Relaxed surfaces of PtTi4O10 (I41/a)

Miller indices refer to the conventional cell with roughly a = 8.6 Å, c = 9.6 Å. A slab's termination, or an adsorbate's site, needn't be the most stable one. Unless it was free, the lattice is the bulk crystal's, which may come from another functional.

A (211) slab with H2O added as an adsorbate (2 H, 61 O, 6 Pt and 24 Ti atoms), relaxed in r2SCAN with the first 30 atoms held:
93
Lattice="7.6899 0 0 1.1017 12.7329 0 0 0 24.2737" pbc="T T F"
O 7.795 8.726 6.06
O 4.943 11.306 6.084
O 0.882 1.084 6.237
O 5.825 3.552 6.213
O 2.902 6.202 6.217
O 5.822 0.799 6.91
O 2.99 3.334 6.902
O 2.122 11.043 6.867
O 7.872 5.846 6.991
O 4.955 8.515 7.031
Ti 4.73 2.453 7.126
Ti 1.93 4.991 7.123
Pt 6.615 7.412 7.07
Ti 3.916 10.203 7.078
Ti 8.693 12.576 7.149
O 5.357 6.024 7.445
Ti 0.845 9.566 7.405
O 2.58 8.657 7.471
O 3.349 0.966 7.607
Ti 1.755 1.946 7.577
O 0.58 3.498 7.583
Ti 6.66 4.434 7.617
Ti 3.643 7.165 7.62
O 7.407 11.124 7.594
Pt 5.717 12.171 7.722
O 7.528 8.378 8.489
O 5.382 3.197 8.608
O 2.566 5.718 8.614
O 0.556 0.582 8.65
O 4.484 10.848 8.655
O 2.13 2.391 9.636
O 6.882 4.909 9.619
O 4.005 7.45 9.632
O 1.267 9.963 9.697
O 6.087 12.563 9.709
Pt 0.938 1.03 10.541
Ti 7.753 8.739 10.548
O 6.936 2.089 10.599
Ti 5.79 3.672 10.591
O 4.058 4.564 10.614
Ti 2.885 6.057 10.562
O 1.217 7.141 10.608
O 6.049 9.65 10.57
Ti 4.91 11.249 10.655
O 3.284 12.221 10.678
O 4.535 2.185 11.148
O 6.422 7.287 11.116
Ti 4.789 8.242 11.106
Ti 5.7 0.692 11.214
Ti 2.825 3.096 11.205
O 1.668 4.684 11.225
O 3.646 9.841 11.194
Ti 1.951 10.771 11.203
O 8.48 12.366 11.194
Pt 7.664 5.748 11.3
O 3.659 6.892 12.044
O 8.413 9.567 12.064
O 5.682 12.045 12.135
O 1.723 1.858 12.187
O 6.449 4.383 12.165
O 5.189 8.651 13.132
O 6.016 1.03 13.165
O 3.228 3.524 13.173
O 8.024 6.159 13.232
O 2.142 11.166 13.264
Pt 3.954 7.298 14.016
O 2.231 8.322 13.982
Ti 1.934 2.303 14.17
O 0.324 3.244 14.213
Ti 6.867 4.831 14.226
O 5.242 5.788 14.238
Ti 1.11 9.864 14.223
Ti 6.031 12.318 14.157
O 3.215 0.697 14.338
O 7.062 10.791 14.257
Ti 6.658 1.758 14.654
Ti 3.882 4.273 14.652
Ti 5.74 9.27 14.717
Pt 3.055 12.037 14.732
O 0.713 0.889 14.796
O 2.774 5.916 14.821
Ti 1.027 6.918 14.823
O 4.722 10.956 14.798
O 5.607 3.4 14.878
O 7.528 8.441 14.942
O 5.691 0.524 15.555
O 2.774 3.184 15.569
O 7.698 5.634 15.622
O 1.871 10.64 15.622
O 4.611 8.189 15.702
H 2.911 7.809 16.562
O 1.944 7.702 16.688
H 1.642 8.594 16.902

A (211) slab with H2O added as an adsorbate (2 H, 61 O, 6 Pt and 24 Ti atoms), relaxed in r2SCAN with the first 30 atoms held:
93
Lattice="7.6899 0 0 1.1017 12.7329 0 0 0 24.2737" pbc="T T F"
O 7.795 8.726 6.06
O 4.943 11.306 6.084
O 0.882 1.084 6.237
O 5.825 3.552 6.213
O 2.902 6.202 6.217
O 5.822 0.799 6.91
O 2.99 3.334 6.902
O 2.122 11.043 6.867
O 7.872 5.846 6.991
O 4.955 8.515 7.031
Ti 4.73 2.453 7.126
Ti 1.93 4.991 7.123
Pt 6.615 7.412 7.07
Ti 3.916 10.203 7.078
Ti 8.693 12.576 7.149
O 5.357 6.024 7.445
Ti 0.845 9.566 7.405
O 2.58 8.657 7.471
O 3.349 0.966 7.607
Ti 1.755 1.946 7.577
O 0.58 3.498 7.583
Ti 6.66 4.434 7.617
Ti 3.643 7.165 7.62
O 7.407 11.124 7.594
Pt 5.717 12.171 7.722
O 7.528 8.378 8.489
O 5.382 3.197 8.608
O 2.566 5.718 8.614
O 0.556 0.582 8.65
O 4.484 10.848 8.655
O 2.131 2.389 9.632
O 6.863 4.897 9.594
O 3.996 7.461 9.648
O 6.101 12.586 9.702
O 1.262 9.983 9.768
Pt 0.933 1.033 10.54
O 6.924 2.083 10.582
Ti 5.759 3.668 10.587
O 4.057 4.582 10.633
Ti 2.891 6.107 10.568
O 1.206 7.147 10.566
Ti 7.794 8.792 10.554
O 6.05 9.656 10.578
Ti 4.862 11.236 10.624
O 3.309 12.259 10.707
O 6.384 7.252 11.097
Ti 4.83 8.242 11.13
Ti 5.706 0.698 11.195
O 4.529 2.193 11.184
Ti 2.799 3.125 11.195
O 1.659 4.697 11.18
Pt 7.653 5.748 11.233
O 3.653 9.864 11.223
O 8.49 12.374 11.229
Ti 1.95 10.787 11.39
O 6.467 4.383 12.142
O 3.599 6.938 12.081
O 8.417 9.522 12.129
O 5.72 12.025 12.12
O 1.658 1.925 12.172
O 8.034 6.189 13.128
O 5.229 8.649 13.15
O 6.071 1.013 13.211
O 3.187 3.555 13.179
O 2.233 11.191 13.302
Ti 5.932 12.26 14.026
O 3.19 0.711 14.098
Pt 3.985 7.32 14.061
Ti 1.98 2.215 14.162
O 7.955 3.189 14.18
Ti 6.843 4.802 14.197
O 5.232 5.766 14.177
O 2.298 8.38 14.19
O 7.116 10.89 14.299
Ti 1.198 9.988 14.351
Ti 1.001 6.941 14.621
Ti 6.687 1.802 14.661
Ti 3.835 4.299 14.654
Ti 5.805 9.274 14.735
O 4.737 10.965 14.789
O 5.589 3.414 14.898
O 2.765 5.958 14.864
O 7.591 8.48 14.914
O 0.69 0.917 14.992
Pt 3.085 12.086 14.975
O 7.72 5.667 15.526
O 5.474 0.623 15.645
O 2.77 3.149 15.563
O 4.774 8.167 15.706
O 1.863 10.728 15.797
H 4.677 0.724 16.21
O 2.817 0.013 16.637
H 2.204 0.656 17.014

A (211) slab with H2O added as an adsorbate (2 H, 61 O, 6 Pt and 24 Ti atoms), relaxed in r2SCAN with the first 30 atoms held:
93
Lattice="7.6899 0 0 1.1017 12.7329 0 0 0 24.2737" pbc="T T F"
O 7.795 8.726 6.06
O 4.943 11.306 6.084
O 0.882 1.084 6.237
O 5.825 3.552 6.213
O 2.902 6.202 6.217
O 5.822 0.799 6.91
O 2.99 3.334 6.902
O 2.122 11.043 6.867
O 7.872 5.846 6.991
O 4.955 8.515 7.031
Ti 4.73 2.453 7.126
Ti 1.93 4.991 7.123
Pt 6.615 7.412 7.07
Ti 3.916 10.203 7.078
Ti 8.693 12.576 7.149
O 5.357 6.024 7.445
Ti 0.845 9.566 7.405
O 2.58 8.657 7.471
O 3.349 0.966 7.607
Ti 1.755 1.946 7.577
O 0.58 3.498 7.583
Ti 6.66 4.434 7.617
Ti 3.643 7.165 7.62
O 7.407 11.124 7.594
Pt 5.717 12.171 7.722
O 7.528 8.378 8.489
O 5.382 3.197 8.608
O 2.566 5.718 8.614
O 0.556 0.582 8.65
O 4.484 10.848 8.655
O 2.129 2.388 9.63
O 6.86 4.903 9.597
O 3.997 7.459 9.652
O 6.099 12.579 9.698
O 1.266 9.986 9.771
Pt 0.931 1.031 10.535
O 6.924 2.082 10.575
Ti 5.772 3.659 10.586
O 4.057 4.581 10.628
Ti 2.887 6.098 10.568
O 1.202 7.148 10.577
Ti 7.78 8.781 10.574
O 6.053 9.652 10.591
Ti 4.888 11.245 10.639
O 3.299 12.245 10.709
O 6.396 7.271 11.111
Ti 4.808 8.241 11.14
Ti 5.7 0.689 11.205
O 4.526 2.192 11.169
Ti 2.813 3.131 11.186
O 1.655 4.694 11.178
Pt 7.649 5.746 11.242
O 3.654 9.859 11.222
O 8.494 12.372 11.238
Ti 1.958 10.782 11.34
O 6.465 4.376 12.146
O 3.598 6.927 12.081
O 8.442 9.537 12.133
O 5.723 12.024 12.11
O 1.655 1.924 12.158
O 8.028 6.174 13.141
O 6.034 1.028 13.18
O 3.178 3.559 13.175
O 5.192 8.639 13.158
O 2.249 11.181 13.362
O 3.161 0.674 14.09
Ti 1.92 2.233 14.105
Pt 3.967 7.295 14.076
Ti 5.974 12.312 14.089
O 0.281 3.202 14.208
Ti 6.837 4.775 14.209
O 5.213 5.739 14.191
O 2.277 8.358 14.208
O 7.089 10.843 14.282
Ti 1.155 9.952 14.362
Ti 0.985 6.917 14.641
Ti 6.611 1.737 14.697
Ti 3.823 4.266 14.671
Ti 5.775 9.274 14.735
O 0.69 0.902 14.934
O 5.578 3.396 14.903
O 2.753 5.931 14.888
O 7.565 8.455 14.926
O 4.738 10.97 14.855
Pt 3.059 12.062 14.941
O 7.698 5.653 15.544
O 5.517 0.569 15.573
O 2.775 3.076 15.565
O 4.751 8.153 15.716
O 1.825 10.719 15.796
H 3.746 0.248 16.527
O 2.778 0.178 16.688
H 2.489 1.11 16.7

A (211) slab with NH3 added as an adsorbate (3 H, 1 N, 60 O, 6 Pt and 24 Ti atoms), relaxed in r2SCAN with the first 30 atoms held:
94
Lattice="7.6899 0 0 1.1017 12.7329 0 0 0 24.2737" pbc="T T F"
O 7.795 8.726 6.06
O 4.943 11.306 6.084
O 0.882 1.084 6.237
O 5.825 3.552 6.213
O 2.902 6.202 6.217
O 5.822 0.799 6.91
O 2.99 3.334 6.902
O 2.122 11.043 6.867
O 7.872 5.846 6.991
O 4.955 8.515 7.031
Ti 4.73 2.453 7.126
Ti 1.93 4.991 7.123
Pt 6.615 7.412 7.07
Ti 3.916 10.203 7.078
Ti 8.693 12.576 7.149
O 5.357 6.024 7.445
Ti 0.845 9.566 7.405
O 2.58 8.657 7.471
O 3.349 0.966 7.607
Ti 1.755 1.946 7.577
O 0.58 3.498 7.583
Ti 6.66 4.434 7.617
Ti 3.643 7.165 7.62
O 7.407 11.124 7.594
Pt 5.717 12.171 7.722
O 7.528 8.378 8.489
O 5.382 3.197 8.608
O 2.566 5.718 8.614
O 0.556 0.582 8.65
O 4.484 10.848 8.655
O 2.13 2.391 9.632
O 6.878 4.911 9.612
O 4.006 7.448 9.636
O 1.263 9.966 9.701
O 6.09 12.564 9.708
Pt 0.94 1.031 10.541
O 6.938 2.09 10.594
Ti 5.791 3.675 10.587
O 4.06 4.571 10.618
Ti 2.886 6.066 10.566
O 1.217 7.142 10.604
Ti 7.757 8.74 10.555
O 6.053 9.653 10.577
Ti 4.913 11.252 10.656
O 3.288 12.224 10.68
O 4.535 2.188 11.142
O 6.421 7.287 11.119
Ti 4.791 8.245 11.109
Ti 5.702 0.698 11.21
Ti 2.825 3.102 11.196
O 1.667 4.685 11.217
O 3.648 9.844 11.187
Ti 1.952 10.771 11.206
O 8.484 12.368 11.201
Pt 7.663 5.748 11.293
O 3.645 6.909 12.056
O 8.43 9.561 12.072
O 5.686 12.053 12.135
O 1.727 1.864 12.185
O 6.453 4.38 12.16
O 5.186 8.665 13.124
O 6.02 1.045 13.16
O 3.233 3.532 13.165
O 8.036 6.159 13.217
O 2.168 11.158 13.268
Pt 3.969 7.31 14.032
O 2.253 8.342 14.064
Ti 1.943 2.322 14.166
O 0.333 3.26 14.211
Ti 6.881 4.845 14.218
O 5.253 5.798 14.216
Ti 6.042 12.338 14.154
O 3.23 0.725 14.341
Ti 1.128 9.9 14.258
O 7.083 10.822 14.269
Ti 6.665 1.777 14.646
Ti 3.894 4.288 14.636
Ti 5.751 9.294 14.699
Pt 3.068 12.067 14.723
O 0.721 0.908 14.792
O 2.792 5.922 14.827
Ti 1.024 6.949 14.811
O 4.732 10.978 14.787
O 5.617 3.416 14.878
O 7.529 8.455 14.909
O 5.7 0.549 15.555
O 2.784 3.207 15.566
O 7.7 5.646 15.619
O 1.879 10.695 15.644
O 4.679 8.198 15.702
H 2.819 7.831 16.706
N 1.832 7.59 16.812
H 1.364 8.402 17.201
H 1.757 6.828 17.477

A (211) slab with NH3 added as an adsorbate (3 H, 1 N, 60 O, 6 Pt and 24 Ti atoms), relaxed in r2SCAN with the first 30 atoms held:
94
Lattice="7.6899 0 0 1.1017 12.7329 0 0 0 24.2737" pbc="T T F"
O 7.795 8.726 6.06
O 4.943 11.306 6.084
O 0.882 1.084 6.237
O 5.825 3.552 6.213
O 2.902 6.202 6.217
O 5.822 0.799 6.91
O 2.99 3.334 6.902
O 2.122 11.043 6.867
O 7.872 5.846 6.991
O 4.955 8.515 7.031
Ti 4.73 2.453 7.126
Ti 1.93 4.991 7.123
Pt 6.615 7.412 7.07
Ti 3.916 10.203 7.078
Ti 8.693 12.576 7.149
O 5.357 6.024 7.445
Ti 0.845 9.566 7.405
O 2.58 8.657 7.471
O 3.349 0.966 7.607
Ti 1.755 1.946 7.577
O 0.58 3.498 7.583
Ti 6.66 4.434 7.617
Ti 3.643 7.165 7.62
O 7.407 11.124 7.594
Pt 5.717 12.171 7.722
O 7.528 8.378 8.489
O 5.382 3.197 8.608
O 2.566 5.718 8.614
O 0.556 0.582 8.65
O 4.484 10.848 8.655
O 6.867 4.893 9.586
O 4.001 7.452 9.632
O 2.143 2.394 9.662
O 1.258 9.975 9.705
O 6.089 12.57 9.71
Pt 0.945 1.03 10.545
O 1.204 7.139 10.549
O 6.936 2.083 10.587
Ti 5.772 3.65 10.578
O 4.069 4.588 10.646
Ti 2.889 6.071 10.56
Ti 7.754 8.745 10.55
O 6.05 9.66 10.587
Ti 4.907 11.259 10.661
O 3.29 12.226 10.697
O 6.402 7.276 11.071
Ti 4.786 8.252 11.105
Ti 5.71 0.688 11.213
O 4.539 2.195 11.17
O 1.662 4.691 11.197
Pt 7.653 5.744 11.221
O 3.647 9.849 11.191
Ti 1.941 10.758 11.226
O 8.487 12.362 11.212
Ti 2.824 3.115 11.25
O 6.485 4.37 12.132
O 3.582 6.966 12.056
O 8.442 9.528 12.073
O 5.692 12.052 12.142
O 1.725 1.862 12.193
O 8.026 6.208 13.107
O 5.205 8.65 13.128
O 6.037 1.036 13.161
O 3.207 3.569 13.238
O 2.173 11.122 13.296
Pt 3.956 7.325 14.033
O 5.23 5.799 14.084
Ti 1.957 2.369 14.169
O 0.33 3.277 14.198
Ti 6.808 4.814 14.157
O 2.273 8.381 14.209
Ti 6.048 12.341 14.163
O 3.24 0.74 14.346
O 7.1 10.833 14.304
Ti 1.152 9.943 14.373
Ti 6.688 1.77 14.641
Ti 0.97 6.925 14.613
Ti 5.767 9.293 14.703
Pt 3.079 12.093 14.717
O 0.727 0.922 14.786
Ti 3.871 4.337 14.813
O 2.721 5.976 14.825
O 4.738 10.978 14.774
O 5.619 3.424 14.867
O 7.554 8.468 14.926
O 7.658 5.691 15.526
O 5.7 0.568 15.56
O 2.745 3.19 15.633
O 4.752 8.14 15.699
O 1.883 10.788 15.724
H 4.655 6.214 16.71
N 4.478 5.215 16.823
H 5.315 4.8 17.216
H 3.727 5.102 17.495

A (211) slab with NH3 added as an adsorbate (3 H, 1 N, 60 O, 6 Pt and 24 Ti atoms), relaxed in r2SCAN with the first 30 atoms held:
94
Lattice="7.6899 0 0 1.1017 12.7329 0 0 0 24.2737" pbc="T T F"
O 7.795 8.726 6.06
O 4.943 11.306 6.084
O 0.882 1.084 6.237
O 5.825 3.552 6.213
O 2.902 6.202 6.217
O 5.822 0.799 6.91
O 2.99 3.334 6.902
O 2.122 11.043 6.867
O 7.872 5.846 6.991
O 4.955 8.515 7.031
Ti 4.73 2.453 7.126
Ti 1.93 4.991 7.123
Pt 6.615 7.412 7.07
Ti 3.916 10.203 7.078
Ti 8.693 12.576 7.149
O 5.357 6.024 7.445
Ti 0.845 9.566 7.405
O 2.58 8.657 7.471
O 3.349 0.966 7.607
Ti 1.755 1.946 7.577
O 0.58 3.498 7.583
Ti 6.66 4.434 7.617
Ti 3.643 7.165 7.62
O 7.407 11.124 7.594
Pt 5.717 12.171 7.722
O 7.528 8.378 8.489
O 5.382 3.197 8.608
O 2.566 5.718 8.614
O 0.556 0.582 8.65
O 4.484 10.848 8.655
O 2.131 2.389 9.632
O 6.865 4.896 9.594
O 3.995 7.462 9.648
O 6.102 12.589 9.701
O 1.259 9.982 9.764
Pt 0.933 1.035 10.539
O 6.924 2.084 10.583
Ti 5.76 3.669 10.588
O 4.059 4.585 10.632
Ti 2.892 6.113 10.57
O 1.208 7.145 10.561
Ti 7.795 8.794 10.551
O 6.049 9.657 10.577
Ti 4.858 11.237 10.624
O 3.312 12.264 10.704
O 6.38 7.248 11.094
Ti 4.835 8.244 11.128
Ti 5.706 0.699 11.195
O 4.53 2.195 11.185
Ti 2.801 3.13 11.192
O 1.659 4.698 11.179
Pt 7.654 5.748 11.23
O 3.652 9.867 11.223
O 8.49 12.375 11.23
Ti 1.947 10.785 11.395
O 6.468 4.387 12.143
O 3.599 6.941 12.086
O 8.415 9.513 12.126
O 5.721 12.028 12.122
O 1.657 1.929 12.17
O 8.037 6.196 13.124
O 5.237 8.655 13.146
O 6.074 1.017 13.219
O 3.187 3.563 13.175
O 2.234 11.186 13.29
Ti 5.947 12.267 14.025
O 3.195 0.728 14.104
Ti 1.971 2.225 14.149
Pt 3.993 7.329 14.062
O 7.947 3.19 14.186
Ti 6.844 4.805 14.197
O 5.235 5.772 14.178
O 2.308 8.394 14.197
O 7.134 10.896 14.297
Ti 1.225 10.009 14.364
Ti 1.007 6.948 14.615
Ti 6.676 1.796 14.682
Ti 3.834 4.302 14.653
Ti 5.825 9.28 14.726
O 4.757 10.974 14.809
O 5.587 3.421 14.902
O 2.77 5.97 14.865
O 7.605 8.493 14.918
O 0.699 0.928 15.004
Pt 3.11 12.107 15.003
O 7.726 5.677 15.523
O 5.468 0.623 15.649
O 2.764 3.158 15.559
O 4.789 8.181 15.706
O 1.893 10.735 15.825
H 4.644 0.591 16.223
N 2.88 0.073 16.677
H 2.334 0.888 16.959
H 3.793 12.097 17.385

A (211) slab with NH3 added as an adsorbate (3 H, 1 N, 60 O, 6 Pt and 24 Ti atoms), relaxed in r2SCAN with the first 30 atoms held:
94
Lattice="7.6899 0 0 1.1017 12.7329 0 0 0 24.2737" pbc="T T F"
O 7.795 8.726 6.06
O 4.943 11.306 6.084
O 0.882 1.084 6.237
O 5.825 3.552 6.213
O 2.902 6.202 6.217
O 5.822 0.799 6.91
O 2.99 3.334 6.902
O 2.122 11.043 6.867
O 7.872 5.846 6.991
O 4.955 8.515 7.031
Ti 4.73 2.453 7.126
Ti 1.93 4.991 7.123
Pt 6.615 7.412 7.07
Ti 3.916 10.203 7.078
Ti 8.693 12.576 7.149
O 5.357 6.024 7.445
Ti 0.845 9.566 7.405
O 2.58 8.657 7.471
O 3.349 0.966 7.607
Ti 1.755 1.946 7.577
O 0.58 3.498 7.583
Ti 6.66 4.434 7.617
Ti 3.643 7.165 7.62
O 7.407 11.124 7.594
Pt 5.717 12.171 7.722
O 7.528 8.378 8.489
O 5.382 3.197 8.608
O 2.566 5.718 8.614
O 0.556 0.582 8.65
O 4.484 10.848 8.655
O 2.129 2.389 9.629
O 6.863 4.901 9.596
O 3.997 7.458 9.649
O 6.099 12.578 9.699
O 1.264 9.985 9.77
Pt 0.933 1.033 10.537
O 6.926 2.084 10.579
Ti 5.774 3.66 10.587
O 4.06 4.583 10.63
Ti 2.891 6.1 10.569
O 1.205 7.147 10.571
Ti 7.788 8.785 10.568
O 6.055 9.654 10.587
Ti 4.887 11.246 10.643
O 3.298 12.245 10.705
O 6.393 7.264 11.106
Ti 4.818 8.243 11.13
Ti 5.699 0.687 11.203
O 4.527 2.193 11.162
Ti 2.815 3.129 11.182
O 1.659 4.694 11.179
Pt 7.653 5.746 11.237
O 3.654 9.859 11.216
O 8.492 12.375 11.236
Ti 1.963 10.785 11.353
O 6.471 4.378 12.148
O 3.601 6.934 12.083
O 8.436 9.529 12.133
O 5.717 12.031 12.117
O 1.67 1.917 12.165
O 8.039 6.182 13.132
O 5.203 8.654 13.145
O 6.03 1.039 13.175
O 3.194 3.56 13.171
O 2.255 11.183 13.327
O 3.178 0.687 14.14
Ti 1.938 2.25 14.116
Pt 3.982 7.313 14.069
Ti 5.982 12.331 14.102
O 0.301 3.217 14.209
Ti 6.849 4.789 14.204
O 5.231 5.761 14.187
O 2.292 8.377 14.205
Ti 1.171 9.972 14.337
O 7.099 10.854 14.28
Ti 1 6.931 14.625
Ti 6.626 1.754 14.682
Ti 3.838 4.284 14.659
Ti 5.795 9.285 14.718
O 0.697 0.913 14.932
O 5.592 3.415 14.901
O 2.768 5.95 14.881
O 7.581 8.469 14.911
O 4.751 10.977 14.876
Pt 3.06 12.064 14.962
O 7.716 5.671 15.539
O 5.571 0.574 15.574
O 2.782 3.12 15.564
O 4.77 8.173 15.712
O 1.824 10.718 15.806
N 2.671 0.078 16.729
H 3.688 0.184 16.666
H 2.272 1.001 16.891
H 3.523 12.182 17.486

A (211) slab (60 O, 6 Pt and 24 Ti atoms), relaxed in r2SCAN with the first 30 atoms held:
90
Lattice="7.6899 0 0 1.1017 12.7329 0 0 0 24.2737" pbc="T T F"
O 7.795 8.726 6.06
O 4.943 11.306 6.084
O 0.882 1.084 6.237
O 5.825 3.552 6.213
O 2.902 6.202 6.217
O 5.822 0.799 6.91
O 2.99 3.334 6.902
O 2.122 11.043 6.867
O 7.872 5.846 6.991
O 4.955 8.515 7.031
Ti 4.73 2.453 7.126
Ti 1.93 4.991 7.123
Pt 6.615 7.412 7.07
Ti 3.916 10.203 7.078
Ti 8.693 12.576 7.149
O 5.357 6.024 7.445
Ti 0.845 9.566 7.405
O 2.58 8.657 7.471
O 3.349 0.966 7.607
Ti 1.755 1.946 7.577
O 0.58 3.498 7.583
Ti 6.66 4.434 7.617
Ti 3.643 7.165 7.62
O 7.407 11.124 7.594
Pt 5.717 12.171 7.722
O 7.528 8.378 8.489
O 5.382 3.197 8.608
O 2.566 5.718 8.614
O 0.556 0.582 8.65
O 4.484 10.848 8.655
O 2.134 2.389 9.633
O 6.867 4.9 9.595
O 4.001 7.452 9.641
O 1.259 9.976 9.706
O 6.092 12.568 9.71
Pt 0.943 1.03 10.545
O 6.938 2.089 10.593
Ti 5.779 3.661 10.588
O 4.064 4.581 10.629
Ti 2.892 6.081 10.565
O 1.211 7.138 10.565
Ti 7.755 8.748 10.554
O 6.053 9.659 10.588
Ti 4.91 11.258 10.659
O 3.292 12.228 10.695
O 6.41 7.281 11.085
Ti 4.79 8.25 11.121
Ti 5.706 0.692 11.217
O 4.534 2.193 11.152
Ti 2.82 3.113 11.194
O 1.66 4.685 11.188
Pt 7.655 5.744 11.237
O 3.649 9.847 11.191
Ti 1.946 10.76 11.225
O 8.49 12.369 11.217
O 6.464 4.385 12.148
O 3.61 6.938 12.07
O 8.444 9.533 12.075
O 5.699 12.055 12.139
O 1.731 1.875 12.186
O 8.043 6.191 13.132
O 5.214 8.659 13.127
O 6.031 1.057 13.167
O 3.215 3.577 13.173
O 2.181 11.128 13.291
Pt 3.982 7.334 14.059
Ti 1.94 2.339 14.165
O 0.328 3.275 14.2
Ti 6.843 4.827 14.206
O 5.249 5.808 14.175
O 2.291 8.379 14.186
Ti 6.056 12.342 14.162
O 3.24 0.749 14.335
O 7.119 10.85 14.303
Ti 1.163 9.94 14.367
Ti 1.005 6.931 14.633
Ti 6.669 1.783 14.658
Ti 3.867 4.321 14.656
Ti 5.782 9.302 14.704
Pt 3.085 12.093 14.716
O 0.727 0.926 14.791
O 4.746 10.992 14.757
O 5.608 3.439 14.88
O 2.777 5.973 14.871
O 7.576 8.464 14.913
O 7.715 5.688 15.546
O 5.698 0.57 15.564
O 2.775 3.219 15.569
O 4.753 8.2 15.697
O 1.899 10.778 15.716
